Relaxed point defects in Ca2Ga2GeO7 (P21)

Each is one defect in a periodic cell, named by the atoms that it adds and removes. Nearby atoms may have rearranged, and its site needn't be the most stable one. Unless it was free, the lattice is the bulk crystal's, which may come from another functional.

Ga in place of one O atom (Ca16Ga17Ge8O55, charge -2, atomic moments summing to 0.5 μB), loosely relaxed in r2SCAN:
96
Lattice="0.096 -7.8786 -7.9035 -0.096 -7.8786 7.9035 -10.2696 0 -7.7809" pbc="T T T"
Ca -10.107 -8.25 -12.673
O -8.116 -7.949 -11.484
Ge -7.737 -9.587 -10.958
O -3.549 -7.876 -10.59
Ga -7.645 -6.78 -10.05
O -8.55 -10.232 -9.525
O -6.57 -7.812 -8.899
Ga -9.425 -5.986 -8.819
Ga -7.76 -11.723 -8.623
Ga -8.064 -3.934 -8.566
Ca -5.074 -9.499 -8.347
Ga -7.453 -7.867 -7.279
Ca -5.018 -5.204 -7.238
O -3.672 -11.09 -7.079
O -8.818 -2.899 -7.119
O -8.668 -11.497 -7.048
O -4.076 -7.69 -7.011
O -9.333 -15.46 -6.874
Ga -2.293 -7.709 -6.935
O -9.018 -8.576 -6.696
O -6.426 -9.269 -6.467
O -1.385 -9.267 -6.441
O -6.702 -6.56 -6.161
O -6.702 -14.128 -5.958
Ga -7.842 -10.307 -5.902
Ga -7.631 -2.608 -5.802
Ga -2.634 -10.426 -5.728
O -1.437 -6.68 -5.619
O -6.585 -4.043 -5.322
O -1.547 -11.807 -5.044
O -4.115 -5.368 -4.962
O -6.729 -11.544 -4.898
O -9.219 -5.549 -4.854
Ge -7.48 -5.545 -4.932
O -4.062 -13.361 -4.797
Ca -10.293 -7.969 -4.777
Ca -5.063 -7.92 -4.834
O -9.222 -13.177 -4.652
Ge -7.481 -13.131 -4.691
Ge -2.428 -5.624 -4.564
O -3.688 -2.048 -4.548
O -8.924 -9.938 -4.431
O -3.619 -9.782 -4.349
O -8.812 -2.537 -4.332
Ca -0.04 -3.658 -3.457
O -3.088 -7.35 -3.417
O -6.636 -6.013 -3.417
Ca -5.165 -3.996 -3.278
O -6.559 -13.67 -3.237
O -6.121 -1.922 -3.192
Ca -5.225 -11.606 -3.057
O -0.963 -9.507 -3.142
Ge -2.851 -1.554 -3.056
Ca -0.014 -11.833 -3.042
Ge -7.991 -9.413 -2.99
O -6.258 -9.319 -3.014
O -1.786 -5.092 -2.993
Ge -2.644 -9.001 -2.92
O -8.851 -7.858 -2.743
Ga -7.743 -6.569 -2.01
Ga -2.627 -14.395 -1.907
O -3.605 -2.715 -1.926
O -8.823 -10.471 -1.85
O -3.625 -10.068 -1.824
Ga -1.54 -6.252 -1.532
O -8.844 -5.195 -1.52
O -3.728 -12.991 -1.449
O -1.962 -8.041 -1.021
Ga -2.828 -11.466 -0.856
O -6.069 -3.978 -0.899
O -1.037 -11.636 -0.839
O -6.334 -11.545 -0.71
O -6.786 -7.372 -0.67
O -0.971 -3.313 -0.658
O -1.534 -15.034 -0.583
Ga -2.699 -3.722 -0.638
Ca -0.014 -1.272 -0.643
Ca -0.139 -9.495 -0.471
O -2.996 -5.535 -0.543
Ca -5.386 -9.362 -0.341
O -3.806 -11.102 0.678
Ga -2.561 -7.753 0.749
Ca -4.978 -5.389 0.719
Ca -0.036 -13.19 0.858
Ga -7.641 -7.575 0.958
O -4.322 -7.737 1.067
Ca -0.131 -4.432 1.166
O -1.574 -9.204 1.478
O -6.72 -9.039 1.68
O -1.601 -6.507 1.855
Ga -2.67 -10.582 2.016
O -1.641 -12.002 2.538
Ge -2.428 -5.531 3.107
Ca -5.307 -7.856 3.249
O -1.581 -5.969 4.617
O -1.212 -9.371 4.739

Ga in place of one Ca atom (Ca15Ga17Ge8O56, charge +1), loosely relaxed in r2SCAN:
96
Lattice="0.096 -7.8786 -7.9035 -0.096 -7.8786 7.9035 -10.2696 0 -7.7809" pbc="T T T"
O -8.674 -9.461 -12.544
O -9.113 -5.612 -12.321
Ge -7.874 -9.407 -10.945
O -6.139 -9.379 -10.901
O -8.752 -7.998 -10.263
O -8.647 -10.735 -10.055
Ga -7.608 -6.638 -9.724
O -8.732 -5.32 -9.131
O -8.846 -13.269 -9.001
O -6.108 -11.675 -8.669
Ga -7.904 -11.66 -8.611
Ga -7.815 -3.79 -8.608
Ca -5.179 -9.354 -8.375
Ca -10.184 -9.127 -8.42
O -6.506 -7.305 -8.437
Ca -5.003 -5.523 -7.297
O -3.57 -11.223 -7.172
O -8.771 -10.844 -7.234
Ca -10.202 -5.424 -7.223
O -9.404 -15.283 -7.103
Ga -2.279 -7.686 -7.052
O -8.82 -3.344 -7.108
O -4.049 -7.763 -6.975
Ga -7.478 -7.695 -6.906
O -9.266 -7.617 -6.874
O -1.365 -9.161 -6.42
O -6.491 -9.161 -6.314
O -1.409 -6.24 -6.218
O -6.723 -14.241 -5.897
Ga -2.526 -10.49 -5.862
Ga -7.761 -2.532 -5.871
Ga -7.719 -10.432 -5.819
O -6.662 -6.407 -5.826
Ge -2.314 -5.421 -4.886
O -6.773 -3.759 -4.916
O -4.073 -13.367 -4.808
O -6.822 -11.686 -4.783
Ca -5.044 -7.941 -4.681
Ca 0.041 -7.721 -4.688
O -4.03 -5.656 -4.722
O -9.256 -5.467 -4.664
Ge -7.521 -5.354 -4.692
O -1.618 -3.805 -4.662
Ge -7.503 -13.31 -4.602
Ca -10.254 -7.782 -4.563
O -8.827 -9.671 -4.548
O -3.608 -9.959 -4.441
O -1.461 -6.206 -3.484
O -6.586 -13.906 -3.181
Ca -0.096 -11.914 -3.186
O -6.702 -5.798 -3.169
Ge -2.81 -1.506 -3.136
Ca -5.156 -11.908 -2.966
Ge -7.996 -9.378 -3.008
Ca 0.026 -4.175 -3.034
Ca -5.224 -3.952 -3.027
O -1.031 -9.593 -2.92
Ge -2.767 -9.496 -2.925
O -6.259 -9.321 -2.931
O -3.682 -15.742 -2.797
O -3.653 -7.982 -2.616
O -8.845 -7.855 -2.583
Ga -2.61 -14.489 -2.044
Ga -2.566 -6.598 -2.04
O -8.789 -10.508 -1.892
Ga -7.743 -6.566 -1.89
O -3.619 -2.547 -1.944
O -3.5 -10.522 -1.666
O -3.746 -13.233 -1.397
O -3.68 -5.277 -1.441
O -0.985 -3.793 -0.909
O -1.441 -15.193 -0.765
O -0.944 -12.296 -0.818
O -6.124 -11.628 -0.761
Ga -2.775 -3.782 -0.827
Ga -2.708 -11.877 -0.653
O -1.439 -7.207 -0.735
Ca -0.118 -1.582 -0.674
Ca -5.333 -9.183 -0.633
O -6.639 -7.184 -0.609
Ga -0.105 -13.844 -0.139
Ca -5.088 -5.435 0.546
Ga -2.436 -7.779 0.73
O -4.219 -7.683 0.842
Ga -7.67 -7.558 0.876
O -3.45 -11.758 1.002
O -1.565 -9.388 1.051
O -6.788 -9.118 1.32
O -1.612 -6.594 1.928
Ga -2.554 -10.551 2.035
O -1.574 -3.957 2.757
Ge -2.436 -5.492 3.047
O -3.714 -9.72 3.21
Ca -5.211 -7.848 3.162
O -1.572 -5.974 4.55
O -1.177 -9.281 4.871

Ga in place of one Ca atom (Ca15Ga17Ge8O56, charge -1), loosely relaxed in r2SCAN:
96
Lattice="0.096 -7.8786 -7.9035 -0.096 -7.8786 7.9035 -10.2696 0 -7.7809" pbc="T T T"
Ca -10.18 -8.133 -12.697
O -8.781 -10.146 -12.256
O -8.481 -7.73 -11.104
Ca -10.176 -11.728 -10.992
Ge -7.809 -9.37 -10.954
Ga -7.622 -6.603 -9.904
O -8.636 -10.08 -9.56
O -8.746 -5.387 -9.153
O -6.066 -11.597 -8.696
Ga -7.848 -11.531 -8.677
O -6.749 -7.657 -8.708
O -1.571 -7.72 -8.68
Ga -7.79 -3.884 -8.619
Ca -5.201 -9.407 -8.28
Ga -10.207 -12.805 -7.337
Ca -10.165 -5.436 -7.197
Ca -4.905 -5.267 -7.193
O -3.678 -11.267 -7.122
O -8.809 -11.192 -7.114
Ga -7.547 -7.728 -7.055
O -8.725 -3.59 -7.065
Ga -2.389 -7.807 -7.034
O -4.184 -7.698 -6.972
O -9.33 -7.724 -6.872
O -9.053 -0.681 -6.71
O -1.44 -9.326 -6.492
O -6.615 -9.167 -6.32
O -6.702 -6.349 -6.125
Ga -7.839 -2.507 -5.896
O -6.742 -14.437 -5.802
Ga -2.605 -10.557 -5.847
Ga -7.733 -10.515 -5.788
O -1.661 -6.825 -5.647
O -6.587 -11.801 -5.138
O -1.495 -11.742 -4.988
O -6.697 -3.818 -5.021
O -4.058 -5.367 -4.852
O -9.215 -5.548 -4.75
Ge -2.313 -5.461 -4.767
Ge -7.485 -5.385 -4.834
Ge -7.459 -13.292 -4.652
O -4.017 -13.245 -4.721
Ca -5.143 -7.809 -4.747
O -3.709 -9.826 -4.556
Ca -10.24 -7.892 -4.645
O -9.159 -13.127 -4.495
O -3.648 -2.159 -4.496
O -8.82 -9.871 -4.446
O -6.565 -6.04 -3.412
O -1.585 -5.643 -3.155
Ca -5.179 -3.886 -3.161
O -6.54 -13.639 -3.15
Ca -5.161 -11.729 -3.144
O -1.047 -9.353 -3.105
Ge -2.783 -9.32 -3.108
Ca 0.006 -3.931 -3.147
O -6.178 -1.611 -3.124
Ge -2.754 -1.519 -3.07
O -6.232 -9.429 -2.956
Ge -7.971 -9.387 -2.945
O -3.606 -7.774 -2.827
O -8.785 -7.831 -2.681
Ga -7.718 -6.477 -2.01
Ga -2.505 -14.502 -1.944
O -3.543 -10.416 -1.931
Ga -2.62 -6.51 -1.913
O -8.753 -10.465 -1.77
O -3.599 -2.428 -1.804
O -8.764 -5.017 -1.691
O -3.792 -5.255 -1.298
O -3.553 -13.209 -1.202
O -6.101 -11.66 -0.809
Ga -2.695 -11.632 -0.8
O -0.901 -11.476 -0.831
Ga -2.815 -3.772 -0.758
O -1.027 -3.823 -0.787
O -1.555 -7.307 -0.666
O -6.753 -7.14 -0.607
Ca -5.223 -9.423 -0.456
Ca -0.131 -9.251 -0.496
Ca -0.148 -1.639 -0.524
O -3.68 -11.111 0.681
Ca -5.186 -5.361 0.668
Ga -7.574 -7.766 0.899
O -4.24 -7.68 0.945
Ga -2.455 -7.679 0.908
O -6.554 -9.262 1.463
O -1.514 -9.171 1.494
Ga -2.61 -10.531 2.033
O -1.592 -6.461 2.019
O -1.529 -11.875 2.644
Ca -5.196 -8.031 3.12
Ge -2.381 -5.425 3.226
O -1.48 -5.823 4.722
O -1.12 -9.55 4.765
O -3.546 -7.762 4.818

Ga in place of one Ge atom (Ca16Ga17Ge7O56, charge -1), relaxed in r2SCAN:
96
Lattice="0.096 -7.8786 -7.9035 -0.096 -7.8786 7.9035 -10.2696 0 -7.7809" pbc="T T T"
Ca -10.178 -7.876 -12.581
O -8.747 -9.87 -12.402
Ge -7.873 -9.363 -10.925
O -6.138 -9.405 -10.933
Ca -10.201 -3.866 -10.927
O -8.67 -7.791 -10.718
Ga -7.623 -6.563 -9.822
O -8.67 -10.359 -9.689
O -8.776 -13.12 -9.23
O -8.758 -5.293 -9.191
O -6.037 -11.639 -8.711
Ga -7.822 -11.65 -8.627
O -6.603 -7.385 -8.556
Ga -7.846 -3.767 -8.621
Ca -5.215 -9.354 -8.367
Ca -4.983 -5.404 -7.281
Ca -10.148 -13.269 -7.237
Ca -10.137 -5.406 -7.21
O -8.764 -11.317 -7.084
O -3.565 -11.305 -7.125
Ga -2.354 -7.71 -7.057
Ga -7.533 -7.72 -6.996
O -4.139 -7.722 -6.965
O -8.722 -3.506 -7.015
O -9.321 -15.567 -6.928
O -9.317 -7.718 -6.921
O -1.407 -9.199 -6.475
O -6.631 -9.23 -6.405
O -1.495 -6.427 -6
O -6.668 -14.33 -5.923
Ga -2.518 -10.512 -5.866
O -6.674 -6.453 -5.921
Ga -7.796 -10.504 -5.77
Ga -7.698 -2.642 -5.802
O -1.465 -11.759 -5.013
O -6.669 -11.741 -4.97
O -1.473 -3.855 -4.986
O -6.638 -3.871 -4.926
O -4.025 -13.355 -4.799
Ge -2.276 -5.423 -4.757
O -9.202 -13.356 -4.723
Ge -7.466 -13.304 -4.711
Ca -5.154 -7.962 -4.665
O -9.205 -5.442 -4.701
Ge -7.47 -5.431 -4.704
O -4.011 -5.448 -4.732
Ca -10.26 -7.955 -4.63
O -3.691 -1.999 -4.552
O -8.947 -9.943 -4.48
O -3.652 -9.905 -4.534
O -1.377 -5.929 -3.293
O -6.587 -13.787 -3.228
O -6.603 -5.929 -3.219
Ca 0.03 -11.846 -3.119
Ca -5.205 -11.731 -3.064
Ge -2.771 -9.374 -3.067
O -1.035 -9.416 -3.084
Ge -2.826 -1.489 -3.07
Ga -7.95 -9.382 -2.999
O -6.148 -9.429 -2.983
Ca -5.158 -3.975 -3.049
O -3.565 -7.797 -2.875
O -8.846 -7.783 -2.795
Ga -2.573 -14.439 -1.991
Ga -2.521 -6.562 -1.989
Ga -7.793 -6.588 -1.946
O -3.568 -10.351 -1.816
O -3.613 -2.495 -1.838
O -8.815 -10.384 -1.724
O -3.692 -13.143 -1.371
O -3.659 -5.272 -1.371
O -0.96 -11.652 -0.872
O -0.955 -3.758 -0.851
O -6.146 -11.651 -0.793
Ga -2.746 -11.663 -0.774
Ga -2.735 -3.769 -0.78
O -1.547 -15.238 -0.722
O -1.515 -7.385 -0.721
O -6.716 -7.304 -0.654
Ca -5.361 -9.299 -0.61
Ca -0.114 -1.426 -0.62
Ca -0.118 -9.355 -0.547
Ca -5.075 -5.406 0.607
O -3.65 -11.371 0.8
Ga -2.447 -7.721 0.835
Ga -7.631 -7.704 0.892
O -4.234 -7.702 0.9
O -1.53 -9.229 1.412
O -6.7 -9.207 1.46
O -1.581 -6.46 1.91
Ga -2.646 -10.522 2.046
Ge -2.386 -5.439 3.12
Ca -5.205 -7.892 3.15
O -1.524 -5.924 4.612
O -1.189 -9.404 4.838
O -3.722 -7.797 5.041

Ge in place of one O atom (Ca16Ga16Ge9O55, charge +2), loosely relaxed in r2SCAN:
96
Lattice="0.096 -7.8786 -7.9035 -0.096 -7.8786 7.9035 -10.2696 0 -7.7809" pbc="T T T"
O -8.628 -9.492 -12.393
O -9.17 -5.502 -12.439
Ge -7.955 -9.176 -10.769
O -6.231 -9.168 -10.787
O -3.618 -7.938 -10.441
O -8.788 -7.609 -10.221
O -8.72 -10.399 -9.738
Ga -7.417 -6.16 -9.682
Ge -9.978 -6.812 -8.785
Ga -7.797 -11.683 -8.688
Ga -7.68 -3.917 -8.689
Ca -5.115 -9.256 -8.602
O -6.384 -7.207 -8.58
Ca -10.178 -13.447 -7.414
O -9.24 -7.845 -7.417
Ca -4.971 -5.491 -7.385
O -3.553 -11.299 -7.198
Ga -7.415 -7.714 -7.151
O -8.739 -11.347 -7.098
Ga -2.318 -7.676 -7.082
O -8.523 -3.283 -7.108
O -9.281 -15.569 -6.978
O -4.096 -7.731 -6.968
O -6.574 -9.241 -6.601
O -1.421 -9.189 -6.475
O -6.747 -14.095 -6.006
O -6.786 -6.385 -6.019
O -1.507 -6.34 -6.027
Ga -7.719 -10.452 -5.859
Ga -2.603 -10.469 -5.891
Ga -7.579 -2.473 -5.735
O -4.044 -13.454 -4.879
Ca 0.015 -7.844 -4.846
Ge -7.541 -13.242 -4.674
O -6.871 -11.595 -4.699
O -8.754 -9.468 -4.66
Ca -5.136 -7.901 -4.723
O -4.096 -5.631 -4.651
O -9.274 -5.467 -4.709
Ge -2.37 -5.472 -4.743
Ge -7.528 -5.425 -4.729
O -6.778 -3.817 -4.743
O -1.745 -3.809 -4.654
O -3.726 -10.06 -4.485
O -6.53 -13.901 -3.34
O -1.041 -9.536 -3.256
O -6.687 -6.141 -3.326
O -1.425 -6.1 -3.322
Ca -0.031 -11.885 -3.107
Ca -5.136 -11.754 -3.06
Ge -2.763 -9.47 -3.08
Ca -0.098 -4.017 -3.091
Ge -2.841 -1.504 -3.109
Ge -7.986 -9.424 -3.041
O -6.259 -9.292 -2.987
Ca -5.175 -4.23 -2.988
O -3.63 -7.927 -2.875
O -8.911 -8 -2.43
O -3.612 -2.709 -2.071
Ga -2.578 -14.472 -2.015
O -8.732 -10.671 -2.014
Ga -2.596 -6.708 -2.021
Ga -7.769 -6.638 -1.912
O -3.516 -10.349 -1.734
O -3.726 -13.148 -1.516
O -3.566 -5.35 -1.352
O -8.869 -5.257 -1.425
O -0.992 -11.833 -0.956
O -1.421 -7.732 -0.913
O -6.121 -3.839 -0.886
Ga -2.781 -11.747 -0.77
O -5.992 -11.477 -0.792
Ga -2.715 -3.776 -0.834
O -0.924 -3.624 -0.848
Ca -0.022 -1.302 -0.777
O -1.463 -15.104 -0.71
Ca -5.317 -9.186 -0.641
O -6.649 -7.228 -0.618
Ca -0.075 -9.863 -0.322
Ca -5.04 -5.471 0.531
O -4.085 -7.666 0.631
Ga -2.336 -7.827 0.79
O -3.487 -11.643 0.913
Ga -7.585 -7.629 0.931
Ca -0.052 -4.561 1.091
O -1.452 -9.314 1.444
O -6.562 -9.044 1.571
O -1.507 -6.451 1.752
Ga -2.678 -10.527 2.08
O -1.591 -3.931 2.766
Ge -2.417 -5.508 2.989
O -3.732 -9.528 3.21
Ca -5.306 -7.764 3.338
Ca -0.118 -7.803 3.358
O -1.572 -6.076 4.471
O -1.199 -9.303 4.855

Ge in place of one O atom (Ca16Ga16Ge9O55, charge -2), loosely relaxed in r2SCAN:
96
Lattice="0.096 -7.8786 -7.9035 -0.096 -7.8786 7.9035 -10.2696 0 -7.7809" pbc="T T T"
Ca -10.093 -8.23 -12.681
O -8.768 -10.295 -12.131
O -8.264 -7.856 -11.44
Ca -10.21 -3.784 -11.021
Ca -10.183 -11.785 -10.832
Ge -7.706 -9.419 -10.746
O -3.573 -7.808 -10.558
Ga -7.568 -6.72 -10.101
O -8.711 -10.322 -9.539
O -8.809 -13.129 -9.288
O -6.831 -8.386 -9.344
Ga -7.828 -11.691 -8.599
Ge -8.993 -6.014 -8.463
Ga -7.838 -3.878 -8.358
Ca -10.241 -1.346 -8.39
Ca -5.094 -9.528 -8.307
Ga -7.609 -7.757 -7.324
O -3.613 -11.221 -7.185
Ca -10.188 -13.262 -7.123
Ca -5.05 -5.123 -7.087
O -4.092 -7.737 -7.011
Ga -2.308 -7.684 -7.01
O -8.675 -2.836 -6.979
O -9.317 -15.489 -6.908
O -8.59 -11.627 -6.947
O -6.492 -9.242 -6.576
O -9.031 -8.748 -6.622
Ca -10.269 -4.402 -6.552
O -1.403 -9.241 -6.491
O -6.729 -14.094 -5.999
Ga -2.59 -10.493 -5.88
Ga -7.915 -10.255 -5.907
O -6.65 -6.733 -5.92
O -1.453 -6.584 -5.757
Ga -7.513 -2.506 -5.515
O -6.581 -4.118 -5.431
O -1.486 -11.741 -5.035
O -6.722 -11.486 -4.869
Ca -5.181 -8.143 -4.898
Ge -7.464 -5.568 -4.881
O -3.981 -5.231 -4.873
O -4.032 -13.31 -4.784
O -9.209 -5.57 -4.759
Ge -7.476 -13.078 -4.733
Ca -10.229 -7.982 -4.719
Ge -2.255 -5.368 -4.746
O -9.202 -13.179 -4.568
O -3.688 -9.991 -4.5
O -8.928 -9.99 -4.328
O -6.305 -2.05 -3.633
O -6.475 -13.716 -3.336
O -6.684 -5.872 -3.292
O -1.041 -9.46 -3.154
O -3.442 -7.663 -3.227
Ca -5.21 -4.02 -3.162
Ge -2.77 -9.305 -3.101
O -1.536 -5.516 -3.122
Ge -2.826 -1.447 -3.054
Ca -5.248 -11.679 -3.004
O -6.233 -9.328 -2.989
Ge -7.964 -9.467 -2.923
O -8.822 -7.91 -2.655
Ga -7.766 -6.565 -1.955
Ga -2.554 -6.572 -2.01
O -3.607 -2.633 -1.983
Ga -2.609 -14.369 -1.902
O -3.614 -10.205 -1.829
O -8.729 -10.548 -1.743
O -3.732 -13.043 -1.323
O -3.623 -5.344 -1.202
O -1.832 -7.767 -0.869
O -6.142 -3.828 -0.928
O -1.012 -11.602 -0.809
Ga -2.801 -11.534 -0.783
Ga -2.716 -3.782 -0.809
O -6.143 -11.451 -0.705
O -0.962 -3.503 -0.7
O -1.492 -15.056 -0.626
O -6.728 -7.31 -0.648
Ca -0.188 -9.391 -0.507
Ca -5.329 -9.292 -0.354
Ca -5.096 -5.352 0.622
O -3.719 -11.076 0.752
Ga -2.478 -7.649 0.847
Ga -7.623 -7.604 0.952
O -4.258 -7.597 1.013
O -1.508 -9.092 1.511
O -6.638 -9.009 1.637
O -1.555 -6.348 1.84
Ga -2.615 -10.433 2.042
O -1.491 -11.754 2.66
Ge -2.401 -5.445 3.13
Ca -5.298 -7.776 3.207
O -3.722 -9.698 3.31
O -1.575 -5.904 4.639
O -1.182 -9.36 4.835

Ge in place of one O atom (Ca16Ga16Ge9O55, charge +3, atomic moments summing to 0.7 μB), loosely relaxed in r2SCAN:
96
Lattice="0.096 -7.8786 -7.9035 -0.096 -7.8786 7.9035 -10.2696 0 -7.7809" pbc="T T T"
O -8.627 -9.484 -12.415
O -9.174 -5.495 -12.43
Ge -7.957 -9.219 -10.789
O -6.242 -9.093 -10.768
O -3.626 -7.949 -10.431
O -8.771 -7.627 -10.234
O -8.724 -10.433 -9.765
Ga -7.347 -6.289 -9.741
Ge -9.871 -6.778 -8.804
Ga -7.803 -11.704 -8.696
Ca -5.103 -9.315 -8.566
Ga -7.704 -3.826 -8.642
O -6.365 -7.174 -8.528
Ca -10.189 -13.449 -7.414
O -9.22 -7.828 -7.433
Ca -4.941 -5.52 -7.344
O -3.574 -11.242 -7.229
O -8.752 -11.338 -7.117
Ga -7.408 -7.695 -7.104
Ga -2.321 -7.699 -7.073
O -8.534 -3.291 -7.079
O -9.277 -15.576 -6.978
O -4.098 -7.766 -6.951
O -6.576 -9.225 -6.58
O -1.408 -9.201 -6.456
O -6.738 -14.143 -5.982
O -6.797 -6.341 -6.012
O -1.518 -6.343 -6.038
Ga -2.625 -10.46 -5.893
Ga -7.74 -10.441 -5.879
Ga -7.56 -2.479 -5.712
O -1.536 -11.801 -5.104
O -4.061 -13.452 -4.886
Ca 0.013 -7.841 -4.86
O -6.86 -11.593 -4.755
Ge -2.377 -5.46 -4.763
Ge -7.554 -13.224 -4.712
Ca -5.13 -7.91 -4.7
O -4.101 -5.646 -4.676
O -9.288 -5.468 -4.682
Ge -7.542 -5.423 -4.696
O -6.8 -3.809 -4.68
O -1.767 -3.793 -4.718
O -8.759 -9.474 -4.65
O -3.728 -10.02 -4.484
O -6.526 -13.83 -3.35
O -6.696 -6.179 -3.318
O -1.427 -6.055 -3.332
O -1.034 -9.523 -3.185
Ca -0.054 -11.915 -3.085
Ca -5.121 -11.768 -3.109
Ge -2.761 -9.466 -3.068
Ca -0.147 -3.96 -3.139
Ge -2.844 -1.5 -3.124
Ge -7.979 -9.449 -3.041
Ca -5.161 -4.28 -2.971
O -6.254 -9.342 -2.948
O -3.619 -7.922 -2.825
O -8.906 -8.048 -2.389
O -3.608 -2.726 -2.11
Ga -2.591 -14.489 -1.99
O -8.73 -10.731 -2.037
Ga -2.583 -6.67 -2.023
Ga -7.773 -6.666 -1.895
O -3.541 -10.376 -1.758
O -3.732 -13.164 -1.497
O -8.874 -5.282 -1.42
O -3.576 -5.331 -1.355
O -1.006 -11.839 -0.94
O -6.029 -11.657 -0.851
O -1.321 -7.572 -0.907
O -6.127 -3.83 -0.886
Ga -2.794 -11.752 -0.769
Ga -2.713 -3.764 -0.844
O -0.916 -3.659 -0.843
Ca -0.043 -1.292 -0.765
O -1.466 -15.131 -0.702
Ca -5.271 -9.16 -0.651
O -6.633 -7.229 -0.608
Ca -0.08 -9.853 -0.373
O -4.032 -7.636 0.546
Ca -5.042 -5.47 0.526
Ga -2.292 -7.785 0.777
O -3.567 -11.57 0.879
Ga -7.582 -7.655 0.927
Ca -0.089 -4.538 1.146
O -1.45 -9.307 1.382
O -6.545 -9.085 1.526
O -1.495 -6.437 1.786
Ga -2.697 -10.491 2.037
Ge -2.433 -5.513 3.016
O -3.705 -9.463 3.178
Ca -5.305 -7.753 3.346
Ca -0.119 -7.796 3.392
O -1.589 -6.087 4.493
O -1.197 -9.329 4.858

Ge in place of one O atom (Ca16Ga16Ge9O55, charge -1, atomic moments summing to 0.5 μB), loosely relaxed in r2SCAN:
96
Lattice="0.096 -7.8786 -7.9035 -0.096 -7.8786 7.9035 -10.2696 0 -7.7809" pbc="T T T"
Ca -10.108 -8.167 -12.669
O -8.744 -10.268 -12.137
O -8.375 -7.845 -11.245
Ca -10.195 -11.789 -10.815
Ge -7.758 -9.433 -10.748
O -3.573 -7.801 -10.598
Ga -7.539 -6.703 -10.007
O -8.691 -10.303 -9.495
O -6.809 -8.281 -9.133
Ga -7.812 -11.711 -8.6
Ge -9.047 -5.974 -8.383
Ga -7.878 -3.822 -8.393
Ca -5.059 -9.568 -8.265
Ga -7.532 -7.943 -7.342
O -3.593 -11.268 -7.176
Ca -10.193 -13.282 -7.133
Ca -4.996 -5.107 -7.119
O -4.101 -7.737 -7.001
Ga -2.316 -7.702 -7.009
O -8.685 -2.836 -6.975
O -9.309 -15.494 -6.913
O -8.573 -11.665 -6.947
O -9.016 -8.765 -6.647
O -6.458 -9.305 -6.468
O -1.41 -9.259 -6.486
O -6.687 -6.629 -6.193
O -6.727 -14.109 -5.989
Ga -2.62 -10.489 -5.862
Ga -7.906 -10.324 -5.869
O -1.447 -6.576 -5.788
Ga -7.521 -2.501 -5.551
O -6.544 -4.082 -5.356
O -1.513 -11.719 -4.982
Ge -7.453 -5.57 -4.974
Ca -5.194 -8.027 -4.861
O -3.981 -5.283 -4.877
O -4.043 -13.304 -4.756
O -6.773 -11.532 -4.789
O -9.187 -5.56 -4.814
Ge -2.251 -5.377 -4.758
Ge -7.498 -13.138 -4.705
Ca -10.24 -7.961 -4.724
O -3.648 -1.874 -4.581
O -9.226 -13.242 -4.55
O -3.723 -9.949 -4.51
O -8.949 -9.981 -4.341
O -6.277 -1.935 -3.513
O -6.626 -6.043 -3.445
O -6.482 -13.782 -3.32
Ca 0.023 -3.743 -3.282
O -3.46 -7.666 -3.194
Ca -5.209 -4.004 -3.181
O -1.047 -9.441 -3.14
Ge -2.78 -9.304 -3.113
O -1.503 -5.549 -3.148
Ge -2.833 -1.45 -3.06
Ca -5.24 -11.696 -3.016
O -6.242 -9.329 -2.976
Ge -7.973 -9.46 -2.941
O -8.83 -7.904 -2.674
Ga -7.722 -6.575 -2.02
Ga -2.552 -6.561 -2.016
O -3.602 -2.609 -1.956
Ga -2.607 -14.383 -1.911
O -8.764 -10.518 -1.758
O -3.606 -10.213 -1.833
O -8.852 -5.242 -1.467
O -3.717 -13.047 -1.326
O -3.642 -5.32 -1.266
O -6.132 -3.841 -0.948
O -0.991 -11.614 -0.816
Ga -2.782 -11.538 -0.796
O -1.765 -7.686 -0.848
Ga -2.707 -3.787 -0.819
O -6.17 -11.477 -0.702
O -6.71 -7.287 -0.667
O -0.946 -3.533 -0.735
O -1.502 -15.09 -0.636
Ca -0.004 -1.313 -0.645
Ca -0.211 -9.386 -0.516
Ca -5.321 -9.295 -0.37
Ca -5.095 -5.39 0.581
O -3.7 -11.079 0.74
Ga -2.464 -7.627 0.849
Ga -7.616 -7.598 0.925
O -4.245 -7.602 0.994
Ca -0.057 -4.326 1.264
O -1.507 -9.079 1.517
O -6.637 -9.003 1.64
O -1.562 -6.313 1.843
Ga -2.616 -10.422 2.038
O -1.5 -11.753 2.66
Ge -2.413 -5.44 3.149
Ca -5.269 -7.768 3.21
O -1.559 -5.919 4.638
O -1.189 -9.357 4.825
